Relaxed structures from a DFT study of Rh on Cu's site at the 1/2⟨110⟩ 60° dislocation in Cu (Fm-3m)

They can include metastable forms and reference structures, such as a clean host or a free molecule. Learned potentials proposed many of the starting structures, and made any amorphous part.

The defect in the dipole's cell (Cu629Rh), relaxed in PBEsol with the first 426 atoms held:
630
Lattice="38.3183 0 -0.6299 1.134 24.7042 0.6525 0 0 7.559" pbc="T T T"
Cu 18.339 0.992 -0.262
Cu 37.302 9.267 -0.253
Cu 22.832 0.849 -0.23
Cu 27.319 0.823 -0.156
Cu 19.851 2.97 -0.183
Cu 34.447 11.239 -0.177
Cu 31.819 0.883 -0.057
Cu 24.316 2.868 -0.147
Cu 28.772 2.868 -0.083
Cu 25.798 4.902 -0.086
Cu 21.376 4.965 -0.121
Cu 16.905 5.121 -0.135
Cu 22.924 6.986 -0.073
Cu 27.272 6.958 -0.053
Cu 31.613 7.018 -0.056
Cu 18.603 7.118 -0.092
Cu 35.933 7.139 -0.117
Cu 33.022 9.123 -0.106
Cu 30.176 11.139 -0.064
Cu 31.607 13.244 -0.091
Cu 33.232 2.956 -0.027
Cu 37.722 3.107 0.033
Cu 30.205 4.933 -0.049
Cu 34.618 5.036 -0.019
Cu 24.434 9.028 -0.037
Cu 28.729 9.04 -0.048
Cu 20.152 9.137 -0.045
Cu 25.911 11.092 -0.016
Cu 21.645 11.161 -0.004
Cu 23.115 13.19 0.03
Cu 27.36 13.18 -0.005
Cu 28.777 15.287 0.007
Cu 30.151 17.4 0.036
Cu 24.568 15.238 0.063
Cu 20.353 15.375 0.083
Cu 25.974 17.339 0.115
Cu 21.868 17.389 0.132
Cu 24.024 19.441 0.17
Cu 28.649 19.459 0.201
Cu 1.882 7.311 0.271
Cu 25.514 21.459 0.269
Cu 22.476 23.546 0.329
Cu 30.078 21.494 0.379
Cu 26.986 23.493 0.387
Cu 31.522 23.528 0.525
Cu 0.779 5.183 0.729
Cu 3.948 3.23 0.837
Cu 20.588 0.906 1.011
Cu 16.083 1.089 0.986
Cu 11.574 1.232 0.953
Cu 8.514 3.272 1.002
Cu 5.376 5.264 1.049
Cu 25.073 0.823 1.06
Cu 22.087 2.905 1.091
Cu 26.544 2.857 1.143
Cu 17.604 3.058 1.067
Cu 13.071 3.241 1.051
Cu 19.151 5.034 1.129
Cu 14.624 5.216 1.125
Cu 9.965 5.306 1.124
Cu 38.073 7.225 1.056
Cu 35.164 9.186 1.094
Cu 33.741 13.292 1.095
Cu 29.57 0.842 1.157
Cu 34.068 0.947 1.237
Cu 31.001 2.902 1.207
Cu 23.59 4.921 1.154
Cu 28.002 4.907 1.194
Cu 32.408 4.977 1.225
Cu 20.756 7.04 1.176
Cu 25.098 6.959 1.198
Cu 29.444 6.98 1.209
Cu 33.777 7.071 1.185
Cu 16.478 7.215 1.163
Cu 8.213 7.37 1.197
Cu 12.332 7.409 1.169
Cu 26.582 9.021 1.222
Cu 22.288 9.067 1.22
Cu 30.876 9.075 1.191
Cu 18.027 9.23 1.212
Cu 13.807 9.441 1.219
Cu 28.043 11.108 1.226
Cu 32.311 11.181 1.15
Cu 29.481 13.21 1.22
Cu 30.89 15.311 1.211
Cu 32.265 17.403 1.168
Cu 35.471 3.026 1.258
Cu 36.843 5.107 1.274
Cu 23.778 11.107 1.253
Cu 19.519 11.247 1.256
Cu 15.279 11.455 1.26
Cu 25.239 13.164 1.277
Cu 20.992 13.262 1.296
Cu 16.753 13.47 1.3
Cu 22.46 15.28 1.336
Cu 26.672 15.254 1.301
Cu 18.243 15.485 1.344
Cu 4.005 7.338 1.35
Cu 23.921 17.324 1.386
Cu 28.05 17.378 1.352
Cu 19.789 17.499 1.393
Cu 15.524 17.684 1.382
Cu 26.353 19.438 1.435
Cu 21.692 19.502 1.432
Cu 17.148 19.687 1.429
Cu 30.935 19.482 1.532
Cu 23.237 21.484 1.509
Cu 18.7 21.659 1.49
Cu 14.21 21.822 1.469
Cu 15.713 23.815 1.548
Cu 27.796 21.473 1.567
Cu 24.729 23.501 1.611
Cu 20.22 23.628 1.573
Cu 32.362 21.517 1.75
Cu 29.252 23.505 1.707
Cu 33.785 23.576 1.852
Cu 1.669 3.186 1.986
Cu 13.827 1.177 2.232
Cu 6.231 3.251 2.2
Cu 3.078 5.236 2.17
Cu 22.832 0.849 2.29
Cu 18.339 0.992 2.257
Cu 19.851 2.97 2.336
Cu 15.343 3.156 2.32
Cu 10.794 3.279 2.294
Cu 37.302 9.267 2.267
Cu 34.447 11.239 2.343
Cu 27.319 0.823 2.363
Cu 24.316 2.868 2.373
Cu 28.772 2.868 2.437
Cu 25.798 4.902 2.434
Cu 21.376 4.965 2.399
Cu 16.905 5.121 2.384
Cu 7.662 5.286 2.365
Cu 12.299 5.29 2.387
Cu 22.924 6.986 2.447
Cu 18.603 7.118 2.427
Cu 35.933 7.139 2.403
Cu 14.389 7.326 2.424
Cu 10.282 7.41 2.438
Cu 33.022 9.123 2.414
Cu 31.607 13.244 2.429
Cu 33.018 15.344 2.383
Cu 31.819 0.883 2.463
Cu 33.232 2.956 2.492
Cu 30.205 4.933 2.47
Cu 34.618 5.036 2.501
Cu 27.272 6.958 2.466
Cu 31.613 7.018 2.463
Cu 6.117 7.343 2.503
Cu 24.434 9.028 2.483
Cu 28.729 9.04 2.472
Cu 20.152 9.137 2.475
Cu 15.915 9.339 2.473
Cu 11.7 9.499 2.49
Cu 25.911 11.092 2.504
Cu 30.176 11.139 2.456
Cu 21.645 11.161 2.515
Cu 17.398 11.351 2.517
Cu 13.156 11.537 2.525
Cu 23.115 13.19 2.549
Cu 27.36 13.18 2.514
Cu 28.777 15.287 2.526
Cu 37.722 3.107 2.552
Cu 18.872 13.364 2.558
Cu 14.627 13.561 2.56
Cu 24.568 15.238 2.583
Cu 20.353 15.375 2.603
Cu 16.121 15.583 2.602
Cu 25.974 17.339 2.635
Cu 30.151 17.4 2.555
Cu 21.868 17.389 2.652
Cu 17.672 17.601 2.65
Cu 24.025 19.441 2.689
Cu 28.649 19.459 2.72
Cu 19.401 19.596 2.692
Cu 14.919 19.76 2.68
Cu 16.449 21.751 2.742
Cu 1.882 7.311 2.79
Cu 25.514 21.459 2.788
Cu 20.964 21.561 2.758
Cu 22.476 23.546 2.849
Cu 17.964 23.725 2.821
Cu 13.468 23.881 2.791
Cu 30.078 21.494 2.898
Cu 26.986 23.493 2.907
Cu 31.522 23.528 3.045
Cu 0.779 5.183 3.249
Cu 3.948 3.23 3.357
Cu 20.588 0.906 3.531
Cu 16.083 1.089 3.505
Cu 11.574 1.232 3.472
Cu 8.514 3.272 3.521
Cu 25.073 0.823 3.579
Cu 22.087 2.905 3.61
Cu 17.604 3.058 3.587
Cu 13.071 3.241 3.571
Cu 19.151 5.034 3.649
Cu 14.624 5.216 3.644
Cu 5.376 5.264 3.569
Cu 9.965 5.306 3.644
Cu 38.073 7.225 3.576
Cu 35.164 9.186 3.614
Cu 33.741 13.292 3.615
Cu 29.57 0.842 3.676
Cu 26.544 2.857 3.662
Cu 31.001 2.902 3.727
Cu 23.59 4.921 3.674
Cu 28.002 4.907 3.713
Cu 32.408 4.977 3.744
Cu 20.756 7.04 3.696
Cu 25.098 6.959 3.718
Cu 29.444 6.98 3.729
Cu 33.777 7.071 3.705
Cu 16.478 7.215 3.683
Cu 8.213 7.37 3.717
Cu 12.332 7.409 3.689
Cu 26.582 9.021 3.741
Cu 22.288 9.067 3.739
Cu 30.876 9.075 3.711
Cu 18.027 9.23 3.732
Cu 13.807 9.441 3.739
Cu 28.043 11.108 3.746
Cu 32.311 11.181 3.669
Cu 29.481 13.21 3.74
Cu 30.89 15.311 3.731
Cu 32.265 17.403 3.688
Cu 34.068 0.947 3.757
Cu 35.471 3.026 3.777
Cu 36.843 5.107 3.793
Cu 23.778 11.107 3.772
Cu 19.519 11.247 3.776
Cu 15.279 11.455 3.779
Cu 25.239 13.164 3.796
Cu 20.992 13.262 3.816
Cu 16.753 13.47 3.819
Cu 26.672 15.254 3.821
Cu 4.005 7.338 3.87
Cu 22.46 15.28 3.855
Cu 18.243 15.485 3.864
Cu 23.921 17.324 3.905
Cu 28.05 17.378 3.872
Cu 19.789 17.499 3.913
Cu 15.524 17.684 3.902
Cu 17.148 19.687 3.948
Cu 26.353 19.438 3.955
Cu 21.692 19.502 3.951
Cu 23.237 21.484 4.028
Cu 18.7 21.659 4.01
Cu 14.21 21.822 3.989
Cu 30.935 19.482 4.052
Cu 27.796 21.473 4.087
Cu 24.729 23.501 4.13
Cu 20.22 23.628 4.093
Cu 15.713 23.815 4.068
Cu 29.252 23.505 4.226
Cu 32.362 21.517 4.27
Cu 33.785 23.576 4.372
Cu 1.669 3.186 4.505
Cu 6.231 3.251 4.719
Cu 3.078 5.236 4.69
Cu 22.832 0.849 4.81
Cu 18.339 0.992 4.777
Cu 13.827 1.177 4.751
Cu 15.343 3.156 4.84
Cu 10.794 3.279 4.814
Cu 37.302 9.267 4.786
Cu 27.319 0.823 4.883
Cu 24.316 2.868 4.892
Cu 19.851 2.97 4.856
Cu 21.376 4.965 4.919
Cu 16.905 5.121 4.904
Cu 7.662 5.286 4.885
Cu 12.299 5.29 4.907
Cu 18.603 7.118 4.947
Cu 35.933 7.139 4.922
Cu 14.389 7.326 4.943
Cu 33.022 9.123 4.934
Cu 34.447 11.239 4.862
Cu 31.607 13.244 4.948
Cu 33.018 15.344 4.902
Cu 31.819 0.883 4.982
Cu 28.772 2.868 4.956
Cu 33.232 2.956 5.012
Cu 25.798 4.902 4.953
Cu 30.205 4.933 4.99
Cu 34.618 5.036 5.02
Cu 22.924 6.986 4.966
Cu 27.272 6.958 4.986
Cu 31.613 7.018 4.983
Cu 6.117 7.343 5.022
Cu 10.282 7.41 4.958
Cu 24.434 9.028 5.003
Cu 28.729 9.04 4.992
Cu 20.152 9.137 4.994
Cu 15.915 9.339 4.992
Cu 11.7 9.499 5.01
Cu 25.911 11.092 5.023
Cu 30.176 11.139 4.975
Cu 21.645 11.161 5.035
Cu 17.398 11.351 5.037
Cu 13.156 11.537 5.045
Cu 27.36 13.18 5.034
Cu 28.777 15.287 5.046
Cu 37.722 3.107 5.072
Cu 23.115 13.19 5.069
Cu 18.872 13.364 5.078
Cu 14.627 13.561 5.08
Cu 24.568 15.238 5.102
Cu 20.353 15.375 5.122
Cu 16.121 15.583 5.122
Cu 30.151 17.4 5.075
Cu 25.974 17.339 5.155
Cu 21.868 17.389 5.172
Cu 17.672 17.601 5.17
Cu 24.024 19.441 5.209
Cu 28.649 19.459 5.24
Cu 19.401 19.596 5.211
Cu 14.919 19.76 5.199
Cu 1.882 7.311 5.31
Cu 25.514 21.459 5.308
Cu 20.964 21.561 5.278
Cu 16.449 21.751 5.262
Cu 17.964 23.725 5.341
Cu 13.468 23.881 5.311
Cu 30.078 21.494 5.418
Cu 22.476 23.546 5.368
Cu 26.986 23.493 5.427
Cu 31.522 23.528 5.564
Cu 0.779 5.183 5.768
Cu 3.948 3.23 5.877
Cu 16.083 1.089 6.025
Cu 11.574 1.232 5.992
Cu 8.514 3.272 6.041
Cu 25.073 0.823 6.099
Cu 20.588 0.906 6.05
Cu 22.087 2.905 6.13
Cu 17.604 3.058 6.107
Cu 13.071 3.241 6.09
Cu 5.376 5.264 6.088
Cu 38.073 7.225 6.096
Cu 35.164 9.186 6.133
Cu 33.741 13.292 6.134
Cu 29.57 0.842 6.196
Cu 26.544 2.857 6.182
Cu 31.001 2.902 6.247
Cu 23.59 4.921 6.194
Cu 28.002 4.907 6.233
Cu 19.151 5.034 6.168
Cu 14.624 5.216 6.164
Cu 9.965 5.306 6.164
Cu 20.756 7.04 6.215
Cu 25.098 6.959 6.237
Cu 29.444 6.98 6.249
Cu 33.777 7.071 6.224
Cu 16.478 7.215 6.202
Cu 8.213 7.37 6.236
Cu 12.332 7.409 6.209
Cu 30.876 9.075 6.231
Cu 32.311 11.181 6.189
Cu 32.265 17.403 6.207
Cu 34.068 0.947 6.277
Cu 35.471 3.026 6.297
Cu 32.408 4.977 6.264
Cu 36.843 5.107 6.313
Cu 26.582 9.021 6.261
Cu 22.288 9.067 6.259
Cu 18.027 9.23 6.251
Cu 13.807 9.441 6.258
Cu 23.778 11.107 6.292
Cu 28.043 11.108 6.265
Cu 19.519 11.247 6.296
Cu 15.279 11.455 6.299
Cu 25.239 13.164 6.316
Cu 29.481 13.21 6.259
Cu 20.992 13.262 6.335
Cu 16.753 13.47 6.339
Cu 26.672 15.254 6.34
Cu 30.89 15.311 6.251
Cu 4.005 7.338 6.389
Cu 22.46 15.28 6.375
Cu 18.243 15.485 6.384
Cu 23.921 17.324 6.425
Cu 28.05 17.378 6.392
Cu 19.789 17.499 6.433
Cu 15.524 17.684 6.422
Cu 26.353 19.438 6.475
Cu 21.692 19.502 6.471
Cu 17.148 19.687 6.468
Cu 23.237 21.484 6.548
Cu 18.7 21.659 6.53
Cu 14.21 21.822 6.509
Cu 30.935 19.482 6.572
Cu 27.796 21.473 6.606
Cu 24.729 23.501 6.65
Cu 20.22 23.628 6.614
Cu 15.713 23.815 6.588
Cu 29.252 23.505 6.746
Cu 32.362 21.517 6.789
Cu 33.785 23.576 6.892
Cu 1.669 3.186 7.025
Cu 6.231 3.251 7.239
Cu 3.078 5.236 7.209
Cu 13.827 1.177 7.271
Cu 10.794 3.279 7.334
Cu 15.343 3.156 7.359
Cu 7.662 5.286 7.405
Cu 12.299 5.29 7.426
Cu 33.018 15.344 7.422
Cu 6.117 7.343 7.542
Cu 14.389 7.326 7.463
Cu 10.282 7.41 7.478
Cu 15.915 9.339 7.512
Cu 11.7 9.499 7.53
Cu 17.398 11.351 7.556
Cu 13.156 11.537 7.565
Cu 18.872 13.364 7.599
Cu 14.627 13.561 7.599
Cu 16.121 15.583 7.641
Cu 17.672 17.601 7.689
Cu 19.401 19.596 7.732
Cu 14.919 19.76 7.72
Cu 20.964 21.561 7.798
Cu 16.449 21.751 7.781
Cu 13.468 23.881 7.83
Cu 17.964 23.725 7.86
Cu 36.32 1.028 0.006
Cu 33.238 19.515 0.437
Cu 34.637 21.572 0.59
Cu 36.043 23.651 0.635
Cu 2.518 1.18 0.717
Cu 37.77 19.652 0.664
Cu 39.145 21.735 0.675
Cu 36.514 17.537 0.843
Cu 7.055 1.24 0.868
Cu 38.009 13.445 0.907
Cu 36.582 11.313 0.997
Cu 35.154 15.407 1.003
Cu 9.596 9.493 1.25
Cu 5.38 9.432 1.329
Cu 6.792 11.532 1.327
Cu 11.032 11.574 1.277
Cu 8.231 13.637 1.327
Cu 12.497 13.624 1.303
Cu 5.411 15.646 1.345
Cu 9.698 15.72 1.335
Cu 13.988 15.658 1.338
Cu 2.473 17.685 1.35
Cu 6.869 17.767 1.333
Cu 3.871 19.797 1.322
Cu 2.232 23.814 1.325
Cu 2.533 11.459 1.441
Cu 3.964 13.562 1.392
Cu 1.105 15.569 1.443
Cu 11.191 17.778 1.361
Cu 8.297 19.84 1.367
Cu 12.705 19.812 1.406
Cu 5.296 21.855 1.354
Cu 9.756 21.884 1.422
Cu 6.733 23.907 1.413
Cu 1.119 9.35 1.523
Cu 11.228 23.914 1.506
Cu 0.259 1.111 1.929
Cu 35.525 19.576 1.856
Cu 36.897 21.654 1.903
Cu 38.298 23.735 1.926
Cu 38.654 17.62 2.028
Cu 4.785 1.22 2.052
Cu 9.319 1.249 2.181
Cu 38.715 11.395 2.161
Cu 37.287 15.492 2.155
Cu 34.388 17.446 2.241
Cu 35.876 13.362 2.261
Cu 36.32 1.028 2.526
Cu 7.491 9.458 2.54
Cu 4.666 11.5 2.633
Cu 8.912 11.564 2.556
Cu 6.101 13.599 2.611
Cu 10.364 13.648 2.57
Cu 7.549 15.706 2.602
Cu 11.846 15.705 2.594
Rh 4.672 17.733 2.608
Cu 13.361 17.744 2.632
Cu 9.022 17.785 2.612
Cu 1.671 19.722 2.579
Cu 6.106 19.84 2.611
Cu 10.499 19.838 2.648
Cu 3.062 21.808 2.588
Cu 7.531 21.884 2.649
Cu 4.482 23.874 2.623
Cu 3.256 9.404 2.668
Cu 1.826 13.513 2.715
Cu 3.241 15.608 2.651
Cu 11.982 21.867 2.71
Cu 8.986 23.922 2.726
Cu 33.237 19.514 2.956
Cu 34.637 21.572 3.109
Cu 2.518 1.18 3.239
Cu 37.77 19.652 3.182
Cu 39.145 21.735 3.193
Cu 36.043 23.651 3.155
Cu 7.055 1.24 3.388
Cu 38.009 13.445 3.427
Cu 36.515 17.537 3.362
Cu 36.582 11.313 3.517
Cu 35.154 15.407 3.524
Cu 5.38 9.433 3.85
Cu 9.596 9.492 3.769
Cu 6.792 11.532 3.846
Cu 11.032 11.574 3.796
Cu 8.231 13.637 3.844
Cu 12.497 13.624 3.822
Cu 2.232 23.814 3.845
Cu 3.963 13.561 3.915
Cu 5.408 15.648 3.889
Cu 9.697 15.72 3.853
Cu 13.988 15.658 3.858
Cu 2.478 17.685 3.897
Cu 6.869 17.767 3.88
Cu 11.192 17.778 3.881
Cu 3.872 19.8 3.866
Cu 8.297 19.841 3.89
Cu 12.704 19.812 3.927
Cu 5.297 21.856 3.877
Cu 9.756 21.885 3.943
Cu 6.734 23.907 3.934
Cu 1.119 9.35 4.043
Cu 2.533 11.458 3.961
Cu 1.105 15.569 3.966
Cu 11.228 23.915 4.026
Cu 0.258 1.112 4.448
Cu 35.526 19.575 4.374
Cu 36.897 21.655 4.422
Cu 38.299 23.735 4.445
Cu 4.785 1.219 4.572
Cu 38.654 17.621 4.55
Cu 9.317 1.247 4.701
Cu 38.717 11.398 4.68
Cu 37.288 15.493 4.677
Cu 35.876 13.362 4.781
Cu 34.387 17.446 4.759
Cu 36.321 1.027 5.046
Cu 7.492 9.458 5.06
Cu 8.912 11.565 5.075
Cu 6.102 13.599 5.132
Cu 10.364 13.647 5.089
Cu 7.555 15.701 5.123
Cu 11.845 15.705 5.113
Cu 9.023 17.784 5.134
Cu 1.665 19.726 5.101
Cu 6.085 19.813 5.129
Cu 3.06 21.808 5.11
Cu 4.482 23.872 5.144
Cu 3.255 9.405 5.189
Cu 4.666 11.501 5.155
Cu 1.829 13.519 5.234
Cu 3.255 15.632 5.171
Cu 4.67 17.731 5.151
Cu 13.362 17.744 5.151
Cu 10.497 19.837 5.17
Cu 7.523 21.875 5.168
Cu 11.981 21.866 5.23
Cu 8.981 23.918 5.246
Cu 33.24 19.514 5.476
Cu 34.637 21.572 5.629
Cu 37.765 19.654 5.702
Cu 39.141 21.737 5.714
Cu 36.043 23.651 5.675
Cu 2.518 1.18 5.757
Cu 7.054 1.239 5.908
Cu 38.011 13.446 5.946
Cu 36.511 17.538 5.881
Cu 36.582 11.313 6.036
Cu 35.153 15.407 6.043
Cu 9.595 9.494 6.289
Cu 11.032 11.573 6.316
Cu 12.497 13.624 6.342
Cu 5.38 9.431 6.369
Cu 6.793 11.53 6.366
Cu 3.965 13.572 6.433
Cu 8.234 13.634 6.364
Cu 5.406 15.667 6.397
Cu 9.701 15.717 6.373
Cu 13.987 15.659 6.378
Cu 2.495 17.686 6.403
Cu 6.847 17.764 6.387
Cu 11.194 17.778 6.401
Cu 3.877 19.78 6.373
Cu 8.287 19.835 6.408
Cu 12.706 19.812 6.446
Cu 5.294 21.847 6.395
Cu 2.23 23.816 6.364
Cu 2.533 11.462 6.481
Cu 1.111 15.573 6.484
Cu 9.752 21.882 6.462
Cu 6.732 23.904 6.453
Cu 11.226 23.913 6.545
Cu 1.119 9.351 6.563
Cu 35.526 19.576 6.896
Cu 36.897 21.655 6.943
Cu 0.258 1.112 6.969
Cu 38.299 23.735 6.966
Cu 4.784 1.219 7.092
Cu 38.651 17.62 7.065
Cu 9.317 1.247 7.22
Cu 38.717 11.397 7.2
Cu 37.288 15.493 7.194
Cu 35.876 13.362 7.3
Cu 34.388 17.447 7.281
Cu 7.492 9.457 7.58
Cu 8.911 11.566 7.596
Cu 6.103 13.598 7.648
Cu 10.364 13.647 7.61
Cu 7.556 15.7 7.637
Cu 11.844 15.705 7.634
Cu 4.669 17.73 7.626
Cu 9.023 17.783 7.648
Cu 1.665 19.725 7.616
Cu 6.083 19.813 7.649
Cu 3.06 21.807 7.626
Cu 3.256 9.405 7.707
Cu 4.666 11.502 7.671
Cu 3.255 15.632 7.69
Cu 13.362 17.744 7.672
Cu 10.497 19.837 7.686
Cu 7.523 21.874 7.689
Cu 11.981 21.866 7.75
Cu 4.482 23.872 7.661
Cu 1.829 13.519 7.755
Cu 8.981 23.918 7.765

The defect in the perfect supercell (Cu242Rh), relaxed in PBEsol with the first 39 atoms held:
243
Lattice="19.6389 0 1.2598 10.9105 18.5157 1.2598 0 0 7.559" pbc="T T T"
Cu 6.546 6.172 1.26
Cu 8.001 8.229 1.26
Cu 7.274 4.115 2.52
Cu 8.728 6.172 2.52
Cu 5.819 8.229 2.52
Cu 10.183 8.229 2.52
Cu 23.276 8.229 2.52
Cu 16.002 10.287 2.52
Cu 20.366 10.287 2.52
Cu 17.457 12.344 2.52
Cu 18.912 14.401 2.52
Cu 6.546 6.172 3.78
Cu 8.001 8.229 3.78
Cu 18.184 10.287 3.78
Cu 19.639 12.344 3.78
Cu 7.274 4.115 5.039
Cu 8.728 6.172 5.039
Cu 5.819 8.229 5.039
Cu 10.183 8.229 5.039
Cu 23.276 8.229 5.039
Cu 16.002 10.287 5.039
Cu 20.366 10.287 5.039
Cu 17.457 12.344 5.039
Cu 18.912 14.401 5.039
Cu 6.546 6.172 6.299
Cu 8.001 8.229 6.299
Cu 18.184 10.287 6.299
Cu 19.639 12.344 6.299
Cu 7.274 4.115 7.559
Cu 8.728 6.172 7.559
Cu 5.819 8.229 7.559
Cu 10.183 8.229 7.559
Cu 23.276 8.229 7.559
Cu 16.002 10.287 7.559
Cu 20.366 10.287 7.559
Cu 17.457 12.344 7.559
Cu 18.912 14.401 7.559
Cu 18.184 10.287 8.819
Cu 19.639 12.344 8.819
Cu 0.027 0 0.012
Cu 2.192 0 1.261
Cu 6.549 0 1.259
Cu 10.907 0 1.259
Cu 15.247 0 1.271
Cu 3.641 2.058 1.26
Cu 8.002 2.058 1.26
Cu 12.365 2.057 1.258
Cu 16.721 2.082 1.272
Cu 5.093 4.115 1.26
Cu 9.456 4.115 1.26
Cu 13.819 4.115 1.258
Cu 10.91 6.172 1.26
Cu 15.273 6.176 1.26
Cu 12.365 8.229 1.26
Cu 9.456 10.285 1.26
Cu 13.82 10.287 1.26
Cu 10.912 12.339 1.26
Cu 12.367 14.4 1.259
Cu 0.008 -0.002 2.518
Cu 4.371 0 2.519
Cu 8.727 0 2.519
Cu 13.083 0 2.522
Cu 17.457 0 2.541
Cu 1.456 2.056 2.519
Cu 5.822 2.058 2.519
Cu 10.184 2.057 2.518
Cu 14.54 2.062 2.521
Cu 18.912 2.056 2.519
Cu 2.91 4.114 2.519
Cu 11.637 4.115 2.518
Cu 15.999 4.122 2.522
Cu 20.365 4.114 2.519
Cu 4.364 6.172 2.52
Cu 13.092 6.172 2.519
Cu 17.456 6.175 2.521
Cu 21.82 6.172 2.52
Cu 14.546 8.232 2.52
Cu 18.911 8.23 2.52
Cu 7.274 10.285 2.52
Cu 11.639 10.284 2.52
Cu 24.73 10.285 2.52
Cu 8.729 12.341 2.521
Cu 13.093 12.344 2.519
Cu 21.82 12.343 2.52
Cu 26.185 12.34 2.52
Cu 10.188 14.394 2.522
Cu 14.549 14.4 2.519
Cu 23.273 14.399 2.52
Cu 27.639 14.393 2.522
Cu 29.103 16.433 2.531
Cu 11.645 16.454 2.522
Cu 16.003 16.459 2.519
Cu 20.364 16.459 2.521
Cu 24.723 16.455 2.521
Cu 2.193 0 3.776
Cu 6.548 0 3.78
Cu 10.905 0 3.779
Cu 15.268 0.002 3.779
Cu 3.64 2.058 3.778
Cu 8.004 2.058 3.778
Cu 12.361 2.059 3.779
Cu 16.726 2.062 3.779
Cu 5.093 4.115 3.779
Cu 9.455 4.115 3.779
Cu 13.816 4.118 3.779
Cu 18.183 4.114 3.78
Cu 10.91 6.172 3.78
Cu 15.272 6.177 3.779
Cu 19.639 6.173 3.78
Cu 12.366 8.227 3.779
Cu 16.729 8.232 3.779
Cu 21.094 8.231 3.78
Cu 9.456 10.284 3.779
Cu 13.819 10.289 3.779
Cu 22.549 10.288 3.779
Cu 10.913 12.338 3.779
Cu 15.275 12.344 3.779
Cu 24.004 12.345 3.779
Cu 12.37 14.398 3.779
Cu 16.73 14.401 3.78
Cu 21.093 14.401 3.78
Cu 25.458 14.402 3.779
Cu 13.825 16.457 3.778
Cu 18.182 16.458 3.78
Cu 22.546 16.458 3.78
Cu 26.913 16.46 3.779
Cu 0.029 0 5.026
Cu 4.369 0 5.039
Cu 8.727 0 5.039
Cu 13.084 0 5.037
Cu 17.458 0 5.016
Cu 1.462 2.06 5.037
Cu 5.822 2.057 5.037
Cu 10.183 2.057 5.039
Cu 14.541 2.062 5.036
Cu 18.912 2.055 5.038
Cu 2.913 4.116 5.039
Cu 11.637 4.116 5.039
Cu 15.998 4.122 5.036
Cu 20.367 4.113 5.039
Cu 4.365 6.172 5.039
Cu 13.092 6.172 5.04
Cu 17.456 6.175 5.038
Cu 21.82 6.171 5.039
Cu 14.546 8.232 5.039
Cu 18.911 8.23 5.039
Cu 7.274 10.286 5.039
Cu 11.639 10.284 5.038
Cu 24.73 10.286 5.039
Cu 8.73 12.341 5.037
Cu 13.094 12.344 5.04
Cu 21.821 12.344 5.039
Cu 26.185 12.343 5.039
Cu 10.187 14.394 5.036
Cu 14.549 14.4 5.04
Cu 23.276 14.402 5.04
Cu 27.642 14.402 5.038
Cu 11.646 16.454 5.036
Cu 16.002 16.459 5.04
Cu 20.364 16.458 5.039
Cu 24.731 16.46 5.039
Cu 29.099 16.453 5.039
Cu 2.192 0.001 6.299
Cu 6.548 0 6.299
Cu 10.906 0 6.299
Cu 15.249 0 6.286
Cu 3.643 2.059 6.298
Cu 8.001 2.058 6.299
Cu 12.365 2.057 6.299
Cu 16.722 2.083 6.286
Cu 5.094 4.115 6.299
Cu 9.456 4.115 6.298
Cu 13.819 4.115 6.299
Cu 18.186 4.123 6.296
Cu 10.91 6.172 6.299
Cu 15.273 6.177 6.299
Cu 19.64 6.176 6.298
Cu 12.365 8.229 6.299
Cu 16.729 8.231 6.299
Cu 21.095 8.232 6.299
Cu 9.456 10.285 6.298
Cu 13.82 10.287 6.299
Cu 22.549 10.287 6.299
Cu 10.913 12.339 6.299
Cu 15.275 12.344 6.299
Cu 24.004 12.344 6.299
Cu 12.367 14.4 6.3
Cu 16.73 14.401 6.299
Cu 21.093 14.401 6.299
Cu 25.459 14.402 6.299
Cu 13.821 16.459 6.3
Cu 18.183 16.458 6.299
Cu 22.545 16.458 6.298
Cu 26.913 16.459 6.298
Cu 29.104 16.433 7.545
Cu 4.37 0 7.558
Cu 8.728 0 7.558
Cu 13.084 -0.001 7.558
Rh 17.458 0 7.558
Cu 1.463 2.061 7.559
Cu 5.822 2.057 7.559
Cu 10.182 2.058 7.558
Cu 14.547 2.058 7.558
Cu 18.929 2.081 7.559
Cu 2.912 4.117 7.559
Cu 11.637 4.115 7.558
Cu 15.999 4.124 7.558
Cu 20.371 4.121 7.558
Cu 4.365 6.173 7.559
Cu 13.092 6.173 7.558
Cu 17.456 6.177 7.559
Cu 21.823 6.175 7.559
Cu 14.547 8.231 7.559
Cu 18.912 8.231 7.559
Cu 7.274 10.284 7.559
Cu 11.639 10.285 7.559
Cu 24.731 10.286 7.559
Cu 8.729 12.339 7.559
Cu 13.094 12.343 7.559
Cu 21.821 12.343 7.559
Cu 26.185 12.341 7.558
Cu 10.187 14.392 7.559
Cu 14.549 14.401 7.559
Cu 23.274 14.399 7.558
Cu 27.64 14.393 7.556
Cu 11.64 16.457 7.559
Cu 16.003 16.458 7.559
Cu 20.364 16.459 7.558
Cu 24.723 16.455 7.557
Cu 18.185 4.122 8.82
Cu 19.639 6.175 8.819
Cu 16.729 8.231 8.82
Cu 21.093 8.23 8.819
Cu 22.548 10.285 8.819
Cu 15.275 12.344 8.818
Cu 24.002 12.341 8.819
Cu 16.73 14.401 8.819
Cu 21.092 14.401 8.818
Cu 25.453 14.394 8.819
Cu 26.896 16.434 8.817
Cu 13.821 16.459 8.818
Cu 18.185 16.458 8.819
Cu 22.543 16.457 8.819
